Relaxed surfaces of KCuO2 (Pnma)

Miller indices refer to the conventional cell with roughly a = 5.3 Å, b = 6.2 Å, c = 8.5 Å. A slab's termination, or an adsorbate's site, needn't be the most stable one. Unless it was free, the lattice is the bulk crystal's, which may come from another functional.

A (001) slab (8 Cu, 8 K and 16 O atoms), relaxed in r2SCAN+U:
32
Lattice="5.279 0 0 0 6.2088 0 0 0 31.142" pbc="T T F"
K 0.813 1.552 7.902
O 4.547 3.433 8.804
O 4.547 5.88 8.804
Cu 3.227 4.657 9.046
Cu 0.583 4.657 9.073
O 1.908 3.438 9.366
O 1.908 5.875 9.366
K 3.499 1.552 10.418
K 1.772 4.657 12.073
O 3.411 0.341 13.066
O 3.411 2.763 13.066
Cu 2.095 1.552 13.417
Cu 4.735 1.552 13.399
O 0.773 0.339 13.747
O 0.773 2.765 13.747
K 4.41 4.657 14.714
K 0.869 1.552 16.428
O 4.506 3.444 17.395
O 4.506 5.869 17.395
Cu 0.544 4.657 17.743
Cu 3.184 4.657 17.725
O 1.868 3.445 18.076
O 1.868 5.868 18.076
K 3.507 1.552 19.069
K 1.78 4.657 20.724
O 3.371 0.334 21.776
O 3.371 2.77 21.776
Cu 2.052 1.552 22.096
Cu 4.696 1.552 22.069
O 0.732 0.329 22.338
O 0.732 2.776 22.338
K 4.466 4.657 23.24

A (011) slab (12 Cu, 12 K and 24 O atoms), relaxed in r2SCAN+U:
48
Lattice="5.279 0 0 0 10.6441 0 0 0 29.1649" pbc="T T F"
K 3.512 1.745 7.932
K 4.407 7.067 7.932
O 4.473 4.133 8.352
O 3.445 9.455 8.352
O 1.842 3.532 8.799
O 0.798 8.854 8.799
Cu 0.518 4.554 9.531
Cu 3.153 4.57 9.534
Cu 2.121 9.876 9.531
Cu 4.765 9.892 9.534
O 3.436 0.269 10.276
O 4.482 5.591 10.276
O 1.834 5.006 10.717
O 0.806 10.328 10.717
K 1.761 2.124 11.316
K 0.879 7.446 11.316
K 4.412 0.007 12.805
K 3.506 5.329 12.805
O 3.417 2.449 13.399
O 4.501 7.771 13.399
O 0.776 1.886 13.81
O 1.863 7.208 13.81
Cu 2.099 2.875 14.587
Cu 4.739 2.888 14.578
Cu 0.54 8.197 14.587
Cu 3.18 8.21 14.578
O 3.416 3.877 15.355
O 4.503 9.199 15.355
O 0.778 3.314 15.766
O 1.862 8.636 15.766
K 0.867 0.434 16.36
K 1.773 5.756 16.36
K 4.4 3.64 17.849
K 3.518 8.962 17.849
O 4.473 0.757 18.448
O 3.445 6.08 18.448
O 1.843 0.173 18.888
O 0.797 5.495 18.888
Cu 0.514 1.193 19.631
Cu 3.158 1.21 19.633
Cu 2.125 6.515 19.631
Cu 4.761 6.532 19.633
O 4.481 2.231 20.366
O 3.437 7.553 20.366
O 1.834 1.63 20.813
O 0.806 6.952 20.813
K 0.872 4.018 21.233
K 1.767 9.34 21.233

A (111) slab (12 Cu, 12 K and 24 O atoms), relaxed in r2SCAN+U:
48
Lattice="8.1496 0 0 3.4195 9.5354 0 0 0 26.4465" pbc="T T F"
O 4.956 8.306 7.81
Cu 3.347 8.446 8.314
O 9.709 8.701 8.55
K 7.167 9.474 8.548
O 2.91 2.746 9.321
O 6.272 3.675 9.266
Cu 4.691 3.053 9.446
K 8.848 4.353 9.475
K 5.49 6.322 9.5
O 7.902 7.2 10
Cu 9.684 7.557 9.975
O 3.321 7.922 10.028
K 7.174 1.224 10.27
O 4.619 1.851 10.772
Cu 2.85 2.196 11.069
O 1.087 2.491 11.398
O 9.714 6.417 11.401
Cu 7.945 6.677 11.75
O 6.168 6.885 12.106
K 3.648 7.739 12.613
O 2.902 1.776 12.834
O 7.495 1.019 12.937
Cu 1.119 1.408 12.886
K 5.42 2.679 13.225
K 1.932 4.518 13.221
O 8.006 6.178 13.509
O 4.449 5.421 13.612
Cu 6.232 5.789 13.561
K 7.122 8.993 13.834
O 1.183 0.312 14.34
Cu 7.556 0.52 14.696
O 5.787 0.779 15.046
O 6.265 4.706 15.049
Cu 4.501 5.001 15.378
O 2.732 5.346 15.674
K 8.327 5.973 16.177
O 7.45 8.811 16.418
O 11.018 9.533 16.447
Cu 9.237 9.175 16.472
K 1.861 0.874 16.947
K 6.653 2.844 16.972
Cu 2.66 4.144 17
O 4.441 4.451 17.125
O 9.229 3.522 17.18
K 3.604 7.258 17.898
O 9.212 8.032 17.897
Cu 7.424 8.286 18.132
O 5.814 8.426 18.637

A (221) slab (24 Cu, 24 K and 48 O atoms), relaxed in r2SCAN+U:
96
Lattice="8.1496 0 0 3.4195 17.753 0 0 0 26.2509" pbc="T T F"
K 2.524 4.061 7.753
O 4.931 9.737 7.797
O 3.132 1.361 7.935
K 8.858 17.619 7.911
O 8.197 4.878 8.096
O 9.584 14.897 8.2
O 7.982 0.29 8.299
Cu 1.582 0.743 8.295
Cu 3.325 9.965 8.276
K 7.139 10.99 8.34
K 4.029 15.357 8.33
Cu 6.561 5.092 8.503
O 9.688 10.265 8.471
O 6.272 13.871 8.514
Cu 8.037 14.271 8.549
O 4.756 5.336 8.57
K 5.446 7.992 9.749
K 10.522 12.585 9.782
O 1.568 0.044 9.941
Cu 7.92 0.317 10.134
Cu 9.669 9.399 10.08
O 3.31 9.755 10.056
O 8.018 13.37 10.1
O 7.886 9.048 10.181
Cu 4.688 4.761 10.298
O 6.454 5.235 10.294
K 9.01 6.181 10.265
Cu 6.238 13.696 10.338
O 6.141 0.606 10.371
O 2.905 4.383 10.389
K 3.681 1.629 10.608
O 4.469 14.004 10.613
K 7.242 3.092 11.664
O 9.714 8.568 11.706
O 7.944 0.307 11.953
O 4.705 4.028 11.968
Cu 7.941 8.871 11.995
K 5.299 16.331 12.101
Cu 9.584 17.676 12.069
Cu 2.926 4.319 12.217
O 6.306 13.617 12.151
O 7.804 17.325 12.209
O 6.161 9.113 12.302
Cu 4.526 13.255 12.291
O 2.754 12.885 12.433
K 8.81 14.578 12.393
O 1.148 4.619 12.486
K 3.665 10.071 12.626
K 7.106 11.547 13.625
O 8.017 8.733 13.818
O 9.623 17 13.765
K 1.961 7.041 13.858
O 4.609 12.505 13.949
O 2.967 4.293 14.041
Cu 6.245 8.363 13.96
Cu 7.845 17.299 14.034
O 4.465 8.002 14.1
Cu 1.187 3.942 14.182
K 5.472 5.288 14.15
O 7.557 3.559 14.297
Cu 2.829 12.748 14.256
O 6.066 17.591 14.283
O 9.207 13.05 14.545
K 8.259 0.774 14.587
K 3.671 2.237 15.643
O 6.302 7.614 15.638
O 1.21 3.259 15.88
Cu 4.533 7.923 15.913
O 7.866 17.235 15.862
K 9.911 15.437 15.986
O 4.317 16.383 15.957
Cu 6.083 16.857 15.952
Cu 7.581 3.548 16.117
O 2.884 12.571 16.07
O 2.753 8.249 16.151
O 7.461 11.863 16.195
Cu 9.251 12.219 16.17
O 5.783 3.822 16.31
K 8.398 9.034 16.469
K 5.325 13.626 16.502
Cu 2.734 7.348 17.702
O 4.499 7.747 17.737
O 6.015 16.282 17.68
Cu 4.21 16.527 17.747
O 9.232 11.354 17.78
K 6.742 6.262 17.921
K 3.632 10.629 17.91
Cu 5.769 3.123 17.956
O 7.519 3.575 17.952
Cu 7.446 11.654 17.975
O 9.337 6.722 18.051
O 10.723 16.741 18.155
O 4.22 2.505 18.316
K 1.912 3.999 18.34
O 5.84 11.882 18.453
K 8.246 17.557 18.498

A (112) slab (16 Cu, 16 K and 32 O atoms), relaxed in r2SCAN+U:
64
Lattice="8.1496 0 0 -1.3106 11.8088 0 0 0 26.6153" pbc="T T F"
O 1.535 3.494 7.894
O 6.265 2.807 7.951
Cu -0.093 2.975 8
O 0.266 8.452 8.18
K 2.287 0.908 8.282
K 4.051 4.114 8.48
Cu 6.798 8.343 8.678
O 5.001 8.441 8.933
O -0.126 1.572 9.102
K 0.77 5.931 9.097
Cu 6.227 1.667 9.373
K 2.483 9.104 9.365
O 4.431 1.721 9.692
O 3.204 6.566 9.863
Cu 4.984 6.926 9.959
O 6.768 7.278 10.12
O 1.412 11.626 10.661
Cu 4.493 0.242 10.767
O 6.264 0.644 10.885
O 5.008 5.441 11.013
K 5.786 9.917 11.221
Cu 3.232 5.572 11.396
K 0.659 1.361 11.592
O 1.446 5.657 11.771
O 3.262 10.556 11.81
K 5.379 3.073 12.189
Cu 1.486 10.644 12.204
K 7.092 6.327 12.541
O -0.278 10.77 12.648
O -0.269 3.804 12.851
Cu 1.514 4.196 12.867
O 3.288 4.596 12.933
O 6.172 8.915 13.683
Cu -0.203 9.314 13.748
O 1.579 9.707 13.765
O 1.588 2.741 13.967
K 2.368 7.184 14.074
Cu -0.176 2.867 14.412
K 4.081 10.438 14.427
O 6.199 2.955 14.805
O -0.135 7.854 14.845
K 1.962 0.341 15.023
Cu 6.229 7.939 15.219
K 3.674 3.594 15.395
O 4.452 8.07 15.602
O 4.506 1.058 15.73
Cu 6.278 1.461 15.848
O -0.102 1.885 15.954
O 2.693 6.233 16.495
Cu 4.476 6.585 16.657
O 6.257 6.945 16.753
O 5.029 11.79 16.924
Cu 4.544 0.035 17.242
K 6.977 4.407 17.25
O 2.747 0.131 17.513
K 0.541 7.58 17.518
O 4.459 5.07 17.682
Cu 2.662 5.168 17.938
K 5.409 9.397 18.136
K 0.334 0.795 18.333
O 1.045 5.059 18.435
Cu 1.404 10.536 18.615
O -0.224 10.017 18.721
O 3.195 10.704 18.664

A (122) slab (20 Cu, 20 K and 40 O atoms), relaxed in r2SCAN+U:
80
Lattice="10.6441 0 0 3.6216 11.7006 0 0 0 27.0898" pbc="T T F"
K 1.788 1.652 7.836
O 3.68 11.442 8.083
O 12.443 8.493 8.226
K 7.156 2.503 8.286
Cu 13.298 9.95 8.309
O 4.738 1.342 8.351
O 10.082 2.347 8.713
Cu 7.847 11.434 9.009
Cu 9.655 0.673 9.267
O 7.728 9.765 9.338
O 5.407 3.599 9.823
K 12.588 6.431 9.845
K 10.443 9.397 9.764
O 12.84 10.702 9.871
Cu 4.323 2.152 9.951
O 3.183 0.716 10.091
O 10.729 4.544 10.247
Cu 9.686 3.057 10.348
K 5.124 10.301 10.263
K 7.256 7.358 10.412
O 8.62 1.57 10.471
O 4.854 6.211 10.549
Cu 4.398 4.526 11.041
O 10.19 7.118 11.007
Cu 9.721 5.425 11.487
O 3.922 2.842 11.573
O 9.264 3.734 11.987
K 6.812 2.631 12.149
O 5.41 8.403 12.079
Cu 4.38 6.899 12.168
O 3.359 5.392 12.257
K 12.529 11.312 12.411
K 1.48 3.453 12.497
O 10.671 9.364 12.493
Cu 9.71 7.817 12.623
O 8.709 6.296 12.737
K 3.592 0.419 12.775
O 4.805 10.96 12.843
O 6.462 0.219 13.266
Cu 4.397 9.256 13.346
Cu 9.648 10.214 13.744
O 3.961 7.55 13.823
O 9.24 8.51 14.247
K 6.831 7.35 14.315
O 1.715 1.473 14.353
Cu 4.336 11.653 14.467
K 8.944 4.316 14.592
O 3.374 10.106 14.596
K 12.16 8.159 14.679
O 7.065 2.377 14.833
Cu 6.044 0.871 14.922
K 3.612 5.138 14.941
O 8.635 11.067 15.011
O 11.804 4.035 15.103
O 6.502 4.927 15.516
Cu 11.346 2.344 15.603
Cu 6.025 3.243 16.049
O 0.233 0.651 16.083
O 5.57 1.558 16.541
O 12.448 6.2 16.619
K 3.167 0.412 16.678
Cu 11.381 4.712 16.742
O 10.339 3.226 16.843
K 8.921 9.169 16.826
O 7.241 7.053 16.999
Cu 6.1 5.617 17.139
K 8.48 1.338 17.245
O 11.849 8.768 17.219
O 5.016 4.171 17.267
K 3.603 10.073 17.325
Cu 11.412 7.097 17.823
O 6.318 9.705 17.752
Cu 6.198 8.036 18.081
O 10.985 5.422 18.377
O 5.685 6.427 18.739
K 3.268 5.267 18.804
Cu 11.391 9.52 18.781
O 12.246 10.977 18.864
O 10.365 8.028 19.006
K 8.636 6.118 19.254

A (113) slab (20 Cu, 20 K and 40 O atoms), relaxed in r2SCAN+U:
80
Lattice="8.1496 0 0 2.1089 14.8432 0 0 0 27.6134" pbc="T T F"
O 3.738 10.248 7.945
K 4.274 7.697 8.437
Cu 2.115 10.05 8.412
O 8.475 10.112 8.69
O 6.258 1.464 8.911
K 4.386 14.357 8.89
Cu 8.051 1.614 8.973
O 1.529 2.138 8.952
K 5.97 10.72 9.224
O 6.633 8.187 9.403
Cu 8.429 8.436 9.441
O 2.084 8.702 9.591
K 4.025 2.598 9.732
O 8.025 0.042 9.817
Cu 6.228 0.078 10.098
O 8.448 6.833 10.292
O 4.432 0.06 10.419
Cu 6.662 6.816 10.594
K 0.682 4.235 10.716
O 4.86 6.753 10.889
O 4.843 12.854 11.021
K 9.219 11.064 11.235
Cu 6.612 13.254 11.203
O 8.383 13.632 11.388
O 3.149 4.723 11.495
Cu 4.929 5.096 11.646
O 6.697 5.474 11.832
K 2.407 7.305 11.822
O 6.701 11.592 11.94
K 2.768 14.177 12.228
Cu 4.924 11.581 12.335
O 4.981 3.447 12.427
Cu 3.206 3.487 12.836
O 3.161 11.616 12.796
K 5.37 0.91 13.147
O 1.422 3.513 13.242
O 1.461 9.597 13.449
K 5.824 7.773 13.545
Cu 3.237 9.97 13.582
O 5.021 10.345 13.672
O 7.859 1.494 13.941
Cu 1.493 1.868 14.031
K 7.056 4.066 14.068
O 3.269 2.241 14.165
O 3.308 8.325 14.372
K 7.51 10.929 14.466
O 1.569 0.223 14.818
Cu 1.525 8.351 14.777
O 7.899 8.391 15.187
Cu 7.955 0.258 15.278
K 4.071 12.505 15.385
O 6.179 0.247 15.674
K 2.323 4.534 15.791
O 6.183 6.364 15.782
Cu 7.951 6.742 15.967
O 1.581 7.116 16.118
O 6.605 13.05 16.225
K 3.661 0.774 16.379
Cu 8.376 13.428 16.41
O 1.996 13.828 16.592
O 8.02 5.085 16.724
K 4.048 7.603 16.897
Cu 6.217 5.023 17.019
O 8.448 11.778 17.195
O 4.432 5.006 17.322
Cu 6.652 11.761 17.515
O 4.854 11.797 17.796
K 8.855 9.241 17.881
O 2.646 3.137 18.023
Cu 4.451 3.402 18.172
O 6.247 3.651 18.211
K 6.91 1.119 18.39
Cu 4.829 10.224 18.64
O 3.201 9.7 18.662
O 6.621 10.375 18.702
K 2.453 12.325 18.724
O 4.405 1.726 18.924
Cu 2.616 1.788 19.201
K 8.606 4.142 19.177
O 0.992 1.59 19.668
